Relaxed surfaces of Mn8Si2B3 (Pmmn)

Miller indices refer to the conventional cell with roughly a = 2.9 Å, b = 15.0 Å, c = 6.1 Å. A slab's termination, or an adsorbate's site, needn't be the most stable one. Unless it was free, the lattice is the bulk crystal's, which may come from another functional.

A (001) slab (12 B, 32 Mn and 8 Si atoms, net moment 1.6 μB), relaxed in RPBE with the first 26 atoms held:
52
Lattice="2.9624 0 0 0 15.045 0 0 0 25.6521" pbc="T T F"
Mn 0.741 7.893 5.861
Mn 0.741 14.675 5.861
Mn 0.741 3.761 6.26
Mn 2.222 9.968 6.59
Mn 2.222 12.6 6.59
Mn 2.222 1.626 7.024
Mn 2.222 5.896 7.024
B 2.222 7.969 7.531
B 0.741 11.284 7.514
B 2.222 14.598 7.531
B 2.222 3.761 7.866
B 0.741 0.463 7.981
B 0.741 7.059 7.981
Mn 0.741 9.168 8.537
Mn 0.741 13.4 8.537
Mn 0.741 2.507 8.76
Mn 0.741 5.016 8.76
Mn 2.222 11.284 8.956
Mn 2.222 0.476 9.6
Mn 2.222 7.047 9.6
Mn 2.222 3.761 10.432
Si 2.222 9.364 10.504
Si 2.222 13.203 10.504
Si 0.741 1.842 11.088
Si 0.741 5.681 11.088
Mn 0.741 11.284 11.16
Mn 0.741 7.988 11.991
Mn 0.741 14.58 11.991
Mn 0.741 3.761 12.622
Mn 2.222 9.983 12.834
Mn 2.222 12.585 12.834
Mn 2.222 1.65 13.034
Mn 2.222 5.872 13.034
B 0.741 11.284 13.521
B 2.222 7.963 13.605
B 2.222 14.604 13.605
B 0.741 0.468 14.083
B 2.222 3.761 14.053
B 0.741 7.054 14.083
Mn 0.741 9.16 14.649
Mn 0.741 13.408 14.649
Mn 0.741 2.504 14.909
Mn 0.741 5.019 14.909
Mn 2.222 11.284 15.003
Mn 2.222 0.448 15.646
Mn 2.222 7.075 15.646
Mn 2.222 3.761 16.68
Si 2.222 9.331 16.652
Si 2.222 13.237 16.652
Mn 0.741 11.284 17.019
Si 0.741 1.727 17.182
Si 0.741 5.795 17.182

A (001) slab (12 B, 32 Mn and 8 Si atoms, net moment 0.8 μB), relaxed in RPBE with the first 26 atoms held:
52
Lattice="2.9624 0 0 0 15.045 0 0 0 25.6521" pbc="T T F"
Si 0.741 1.73 5.974
Si 0.741 5.792 5.974
Mn 0.741 11.284 6.063
Mn 2.222 3.761 6.476
Si 2.222 9.329 6.503
Si 2.222 13.239 6.503
Mn 2.222 0.444 7.501
Mn 2.222 7.078 7.501
Mn 2.222 11.284 8.101
Mn 0.741 2.5 8.247
Mn 0.741 5.022 8.247
Mn 0.741 9.172 8.511
Mn 0.741 13.396 8.511
B 0.741 0.458 9.068
B 2.222 3.761 9.093
B 0.741 7.064 9.068
B 2.222 7.978 9.547
B 0.741 11.284 9.517
B 2.222 14.589 9.547
Mn 2.222 1.64 10.118
Mn 2.222 5.882 10.118
Mn 2.222 10.016 10.335
Mn 2.222 12.552 10.335
Mn 0.741 3.761 10.522
Mn 0.741 7.998 11.16
Mn 0.741 14.569 11.16
Si 0.741 1.843 12.05
Si 0.741 5.679 12.05
Mn 0.741 11.284 12.03
Mn 2.222 3.761 12.686
Si 2.222 9.371 12.663
Si 2.222 13.196 12.663
Mn 2.222 0.472 13.497
Mn 2.222 7.05 13.497
Mn 2.222 11.284 14.217
Mn 0.741 2.513 14.368
Mn 0.741 5.009 14.368
Mn 0.741 9.163 14.615
Mn 0.741 13.405 14.615
B 0.741 0.469 15.136
B 0.741 7.054 15.136
B 2.222 3.761 15.264
B 2.222 7.958 15.599
B 2.222 14.61 15.599
B 0.741 11.284 15.658
Mn 2.222 1.628 16.091
Mn 2.222 5.894 16.091
Mn 2.222 9.953 16.569
Mn 2.222 12.614 16.569
Mn 0.741 3.761 16.874
Mn 0.741 7.851 17.274
Mn 0.741 14.717 17.274

A (001) slab with H added as an adsorbate (36 B, 1 H, 96 Mn and 24 Si atoms, net moment 9.7 μB), relaxed in RPBE with the first 78 atoms held:
157
Lattice="8.8873 0 0 0 15.045 0 0 0 25.6521" pbc="T T F"
Si 0.741 1.73 5.974
Si 3.703 1.73 5.974
Si 6.665 1.73 5.974
Si 0.741 5.792 5.974
Si 3.703 5.792 5.974
Si 6.665 5.792 5.974
Mn 0.741 11.284 6.063
Mn 3.703 11.284 6.063
Mn 6.665 11.284 6.063
Mn 2.222 3.761 6.476
Mn 5.184 3.761 6.476
Mn 8.147 3.761 6.476
Si 2.222 9.329 6.503
Si 5.184 9.329 6.503
Si 8.147 9.329 6.503
Si 2.222 13.239 6.503
Si 5.184 13.239 6.503
Si 8.147 13.239 6.503
Mn 2.222 0.444 7.501
Mn 5.184 0.444 7.501
Mn 8.147 0.444 7.501
Mn 2.222 7.078 7.501
Mn 5.184 7.078 7.501
Mn 8.147 7.078 7.501
Mn 2.222 11.284 8.101
Mn 5.184 11.284 8.101
Mn 8.147 11.284 8.101
Mn 0.741 2.5 8.247
Mn 3.703 2.5 8.247
Mn 6.665 2.5 8.247
Mn 0.741 5.022 8.247
Mn 3.703 5.022 8.247
Mn 6.665 5.022 8.247
Mn 0.741 9.172 8.511
Mn 3.703 9.172 8.511
Mn 6.665 9.172 8.511
Mn 0.741 13.396 8.511
Mn 3.703 13.396 8.511
Mn 6.665 13.396 8.511
B 0.741 0.458 9.068
B 3.703 0.458 9.068
B 6.665 0.458 9.068
B 2.222 3.761 9.093
B 5.184 3.761 9.093
B 8.147 3.761 9.093
B 0.741 7.064 9.068
B 3.703 7.064 9.068
B 6.665 7.064 9.068
B 2.222 7.978 9.547
B 5.184 7.978 9.547
B 8.147 7.978 9.547
B 0.741 11.284 9.517
B 3.703 11.284 9.517
B 6.665 11.284 9.517
B 2.222 14.589 9.547
B 5.184 14.589 9.547
B 8.147 14.589 9.547
Mn 2.222 1.64 10.118
Mn 5.184 1.64 10.118
Mn 8.147 1.64 10.118
Mn 2.222 5.882 10.118
Mn 5.184 5.882 10.118
Mn 8.147 5.882 10.118
Mn 2.222 10.016 10.335
Mn 5.184 10.016 10.335
Mn 8.147 10.016 10.335
Mn 2.222 12.552 10.335
Mn 5.184 12.552 10.335
Mn 8.147 12.552 10.335
Mn 0.741 3.761 10.522
Mn 3.703 3.761 10.522
Mn 6.665 3.761 10.522
Mn 0.741 7.998 11.16
Mn 3.703 7.998 11.16
Mn 6.665 7.998 11.16
Mn 0.741 14.569 11.16
Mn 3.703 14.569 11.16
Mn 6.665 14.569 11.16
Si 0.741 1.823 12.036
Si 3.71 5.679 12.036
Si 6.659 5.679 12.036
Mn 0.741 11.265 12.034
Mn 3.704 11.296 12.033
Mn 6.665 11.296 12.033
Si 3.696 1.841 12.071
Si 6.673 1.841 12.071
Si 0.741 5.673 12.065
Mn 2.215 3.744 12.652
Mn 5.184 3.732 12.704
Mn 8.154 3.744 12.652
Si 2.244 9.371 12.655
Si 5.184 9.369 12.674
Si 8.124 9.371 12.655
Si 2.211 13.197 12.67
Si 5.184 13.204 12.671
Si 8.157 13.197 12.67
Mn 2.22 0.466 13.512
Mn 5.184 0.493 13.515
Mn 8.148 0.466 13.512
Mn 5.184 7.042 13.499
Mn 2.212 7.051 13.49
Mn 8.156 7.051 13.49
Mn 2.239 11.281 14.219
Mn 5.184 11.274 14.233
Mn 8.13 11.281 14.219
Mn 3.607 5.003 14.34
Mn 6.761 5.003 14.34
Mn 0.741 2.516 14.353
Mn 3.679 2.52 14.417
Mn 6.689 2.52 14.417
Mn 0.741 4.998 14.416
Mn 0.741 9.16 14.561
Mn 3.698 9.165 14.639
Mn 6.67 9.165 14.639
Mn 0.741 13.404 14.632
Mn 3.685 13.395 14.618
Mn 6.684 13.395 14.618
B 3.705 0.468 15.143
B 6.663 0.468 15.143
B 5.184 3.785 15.147
B 0.741 7.085 15.126
B 3.69 7.052 15.12
B 6.679 7.052 15.12
B 0.741 0.469 15.159
B 2.198 3.743 15.324
B 8.171 3.743 15.324
B 5.184 7.948 15.593
B 2.216 7.981 15.6
B 8.153 7.981 15.6
B 0.741 11.293 15.612
B 2.22 14.61 15.614
B 5.184 14.608 15.578
B 8.149 14.61 15.614
B 3.691 11.257 15.687
B 6.677 11.257 15.687
Mn 5.184 5.878 16.027
Mn 2.219 1.63 16.137
Mn 8.149 1.63 16.137
Mn 2.194 5.925 16.074
Mn 8.175 5.925 16.074
Mn 5.184 1.705 16.267
Mn 2.154 9.948 16.571
Mn 5.184 9.93 16.577
Mn 8.215 9.948 16.571
Mn 2.218 12.604 16.587
Mn 5.184 12.597 16.575
Mn 8.15 12.604 16.587
Mn 3.73 3.837 16.85
Mn 6.639 3.837 16.85
Mn 0.741 3.818 16.938
Mn 0.741 7.761 17.317
Mn 3.707 7.806 17.272
Mn 6.661 7.806 17.272
Mn 0.741 14.689 17.293
Mn 3.703 14.678 17.253
Mn 6.666 14.678 17.253
H 0.741 9.61 17.712

A (001) slab with H added as an adsorbate (36 B, 1 H, 96 Mn and 24 Si atoms, net moment 5.9 μB), relaxed in RPBE with the first 78 atoms held:
157
Lattice="8.8873 0 0 0 15.045 0 0 0 25.6521" pbc="T T F"
Si 0.741 1.73 5.974
Si 3.703 1.73 5.974
Si 6.665 1.73 5.974
Si 0.741 5.792 5.974
Si 3.703 5.792 5.974
Si 6.665 5.792 5.974
Mn 0.741 11.284 6.063
Mn 3.703 11.284 6.063
Mn 6.665 11.284 6.063
Mn 2.222 3.761 6.476
Mn 5.184 3.761 6.476
Mn 8.147 3.761 6.476
Si 2.222 9.329 6.503
Si 5.184 9.329 6.503
Si 8.147 9.329 6.503
Si 2.222 13.239 6.503
Si 5.184 13.239 6.503
Si 8.147 13.239 6.503
Mn 2.222 0.444 7.501
Mn 5.184 0.444 7.501
Mn 8.147 0.444 7.501
Mn 2.222 7.078 7.501
Mn 5.184 7.078 7.501
Mn 8.147 7.078 7.501
Mn 2.222 11.284 8.101
Mn 5.184 11.284 8.101
Mn 8.147 11.284 8.101
Mn 0.741 2.5 8.247
Mn 3.703 2.5 8.247
Mn 6.665 2.5 8.247
Mn 0.741 5.022 8.247
Mn 3.703 5.022 8.247
Mn 6.665 5.022 8.247
Mn 0.741 9.172 8.511
Mn 3.703 9.172 8.511
Mn 6.665 9.172 8.511
Mn 0.741 13.396 8.511
Mn 3.703 13.396 8.511
Mn 6.665 13.396 8.511
B 0.741 0.458 9.068
B 3.703 0.458 9.068
B 6.665 0.458 9.068
B 2.222 3.761 9.093
B 5.184 3.761 9.093
B 8.147 3.761 9.093
B 0.741 7.064 9.068
B 3.703 7.064 9.068
B 6.665 7.064 9.068
B 2.222 7.978 9.547
B 5.184 7.978 9.547
B 8.147 7.978 9.547
B 0.741 11.284 9.517
B 3.703 11.284 9.517
B 6.665 11.284 9.517
B 2.222 14.589 9.547
B 5.184 14.589 9.547
B 8.147 14.589 9.547
Mn 2.222 1.64 10.118
Mn 5.184 1.64 10.118
Mn 8.147 1.64 10.118
Mn 2.222 5.882 10.118
Mn 5.184 5.882 10.118
Mn 8.147 5.882 10.118
Mn 2.222 10.016 10.335
Mn 5.184 10.016 10.335
Mn 8.147 10.016 10.335
Mn 2.222 12.552 10.335
Mn 5.184 12.552 10.335
Mn 8.147 12.552 10.335
Mn 0.741 3.761 10.522
Mn 3.703 3.761 10.522
Mn 6.665 3.761 10.522
Mn 0.741 7.998 11.16
Mn 3.703 7.998 11.16
Mn 6.665 7.998 11.16
Mn 0.741 14.569 11.16
Mn 3.703 14.569 11.16
Mn 6.665 14.569 11.16
Si 6.666 1.821 12.037
Si 0.748 5.678 12.039
Si 3.696 5.678 12.039
Mn 0.742 11.291 12.04
Mn 3.703 11.284 12.033
Mn 6.665 11.281 12.033
Si 0.721 1.85 12.066
Si 3.722 1.852 12.066
Si 6.666 5.68 12.066
Mn 5.202 3.76 12.631
Mn 8.129 3.759 12.631
Mn 2.221 3.737 12.716
Si 2.218 9.373 12.665
Si 5.188 9.367 12.663
Si 8.147 9.363 12.672
Si 2.226 13.208 12.668
Si 5.192 13.199 12.665
Si 8.136 13.195 12.658
Mn 2.223 0.522 13.481
Mn 5.191 0.471 13.511
Mn 8.14 0.47 13.509
Mn 2.221 7.027 13.495
Mn 5.201 7.043 13.501
Mn 8.132 7.043 13.504
Mn 2.222 11.299 14.243
Mn 5.185 11.281 14.222
Mn 8.147 11.279 14.222
Mn 0.667 2.523 14.416
Mn 3.777 2.523 14.416
Mn 6.666 2.523 14.36
Mn 0.641 4.992 14.352
Mn 3.802 4.992 14.351
Mn 6.667 5 14.428
Mn 0.746 9.158 14.617
Mn 3.699 9.16 14.608
Mn 6.665 9.151 14.622
Mn 0.728 13.401 14.6
Mn 3.716 13.402 14.606
Mn 6.666 13.401 14.633
B 0.73 0.455 15.133
B 3.714 0.454 15.135
B 0.735 7.045 15.133
B 3.709 7.045 15.13
B 6.666 0.46 15.158
B 2.222 3.758 15.156
B 6.666 7.065 15.156
B 5.216 3.752 15.348
B 8.115 3.751 15.349
B 2.222 14.606 15.526
B 2.222 7.946 15.598
B 5.183 7.96 15.606
B 8.147 7.96 15.608
B 5.185 14.594 15.624
B 8.146 14.593 15.623
B 0.74 11.276 15.669
B 3.704 11.275 15.669
B 6.665 11.253 15.665
Mn 2.222 1.635 16.033
Mn 2.222 5.865 16.028
Mn 5.188 1.607 16.119
Mn 8.143 1.606 16.12
Mn 5.189 5.903 16.108
Mn 8.142 5.903 16.108
Mn 2.221 12.601 16.524
Mn 2.223 9.95 16.595
Mn 5.178 9.938 16.581
Mn 8.151 9.939 16.578
Mn 5.19 12.59 16.564
Mn 8.142 12.591 16.567
Mn 0.791 3.765 16.864
Mn 3.655 3.763 16.864
Mn 6.664 3.748 16.95
Mn 0.78 14.682 17.231
Mn 3.663 14.682 17.234
Mn 0.745 7.821 17.285
Mn 3.699 7.818 17.284
Mn 6.665 7.811 17.303
Mn 6.666 14.701 17.312
H 2.215 13.605 17.987
